Relaxed structures: RuZnSn4

One point defect at a time was put into RuZnSn4: Zn vacancy; Sn-on-Zn antisite; Sn vacancy. The perfect cell has 24 atoms. Its lattice was held, and the atoms relaxed.

RuZnSn4 (I4/mcm), relaxed in r2SCAN:
{"group": "I4/mcm", "cell": {"a": 6.781, "c": 10.929}, "sites": [["Ru", "4a", 0, 0, 0.25], ["Sn", "16l", 0.1551, 0.3449, 0.1373], ["Zn", "4c", 0, 0, 0]]}

RuZnSn4 (I4/mcm), relaxed in PBEsol:
{"group": "I4/mcm", "cell": {"a": 6.731, "c": 10.886}, "sites": [["Ru", "4a", 0, 0, 0.25], ["Sn", "16l", 0.1556, 0.3444, 0.1371], ["Zn", "4c", 0, 0, 0]]}

A neutral Zn vacancy in RuZnSn4 (I4/mcm), 24-atom cell, relaxed in r2SCAN:
{"group": "P4/m", "cell": {"a": 6.781, "c": 10.929}, "sites": [["Ru", "2g", 0, 0, 0.2628], ["Ru", "2h", 0.5, 0.5, 0.2482], ["Sn", "8l", 0.1515, 0.3312, 0.136], ["Sn", "8l", 0.1568, 0.652, 0.3612], ["Zn", "1b", 0, 0, 0.5], ["Zn", "1c", 0.5, 0.5, 0], ["Zn", "1d", 0.5, 0.5, 0.5]]}

A neutral Zn vacancy in RuZnSn4 (I4/mcm), 24-atom cell, relaxed in PBEsol:
{"group": "P4/m", "cell": {"a": 6.731, "c": 10.886}, "sites": [["Ru", "2g", 0, 0, 0.2626], ["Ru", "2h", 0.5, 0.5, 0.2478], ["Sn", "8l", 0.152, 0.3305, 0.1354], ["Sn", "8l", 0.1573, 0.6524, 0.3617], ["Zn", "1b", 0, 0, 0.5], ["Zn", "1c", 0.5, 0.5, 0], ["Zn", "1d", 0.5, 0.5, 0.5]]}

A neutral Sn-on-Zn antisite in RuZnSn4 (I4/mcm), 24-atom cell, relaxed in r2SCAN:
{"group": "P4/m", "cell": {"a": 6.781, "c": 10.929}, "sites": [["Ru", "2g", 0, 0, 0.2606], ["Ru", "2h", 0.5, 0.5, 0.2517], ["Sn", "1a", 0, 0, 0], ["Sn", "8l", 0.1551, 0.6556, 0.3652], ["Sn", "8l", 0.1587, 0.3524, 0.1413], ["Zn", "1b", 0, 0, 0.5], ["Zn", "1c", 0.5, 0.5, 0], ["Zn", "1d", 0.5, 0.5, 0.5]]}

A neutral Sn-on-Zn antisite in RuZnSn4 (I4/mcm), 24-atom cell, relaxed in PBEsol:
{"group": "P4/m", "cell": {"a": 6.731, "c": 10.886}, "sites": [["Ru", "2g", 0, 0, 0.2602], ["Ru", "2h", 0.5, 0.5, 0.2521], ["Sn", "1a", 0, 0, 0], ["Sn", "8l", 0.1555, 0.656, 0.3653], ["Sn", "8l", 0.1592, 0.3521, 0.141], ["Zn", "1b", 0, 0, 0.5], ["Zn", "1c", 0.5, 0.5, 0], ["Zn", "1d", 0.5, 0.5, 0.5]]}

A neutral Sn vacancy in RuZnSn4 (I4/mcm), 24-atom cell, relaxed in r2SCAN:
23
Lattice="0 6.7808 0 6.7808 0 0 0 0 -10.9289" pbc="T T T"
Zn 3.073 3.521 -10.774
Zn 0.131 6.463 -10.774
Sn 2.294 1.094 -9.437
Sn 5.603 2.212 -9.4
Sn 4.484 5.685 -9.437
Ru 6.717 0.11 -8.129
Ru 3.5 3.327 -8.129
Sn 2.193 5.584 -7.295
Sn 1.087 2.434 -7.055
Sn 5.824 4.477 -7.055
Sn 4.358 0.967 -6.916
Zn 0.08 0.102 -5.471
Zn 3.492 3.471 -5.471
Sn 1.092 2.387 -3.965
Sn 5.778 4.483 -3.965
Sn 2.331 5.721 -4.016
Sn 4.466 1.076 -3.94
Ru 6.775 0.05 -2.738
Ru 3.44 3.384 -2.738
Sn 2.331 1.062 -1.527
Sn 1.083 4.474 -1.454
Sn 4.452 5.722 -1.527
Sn 5.728 2.338 -1.433

A neutral Sn vacancy in RuZnSn4 (I4/mcm), 24-atom cell, relaxed in PBEsol:
23
Lattice="0 6.7314 0 6.7314 0 0 0 0 -10.8861" pbc="T T T"
Zn 3.072 3.487 -10.738
Zn 0.121 6.438 -10.738
Sn 2.279 1.087 -9.402
Sn 5.593 2.228 -9.374
Sn 4.452 5.645 -9.402
Ru 6.665 0.106 -8.098
Ru 3.472 3.3 -8.098
Sn 2.166 5.531 -7.262
Sn 1.081 2.406 -7.014
Sn 5.772 4.447 -7.014
Sn 4.327 0.961 -6.893
Zn 0.076 0.095 -5.449
Zn 3.461 3.441 -5.449
Sn 1.085 2.364 -3.95
Sn 5.73 4.451 -3.95
Sn 2.311 5.677 -4.009
Sn 4.435 1.07 -3.933
Ru 6.726 0.046 -2.727
Ru 3.412 3.361 -2.727
Sn 2.311 1.056 -1.515
Sn 4.422 5.677 -1.515
Sn 5.679 2.314 -1.428
Sn 1.078 4.444 -1.44
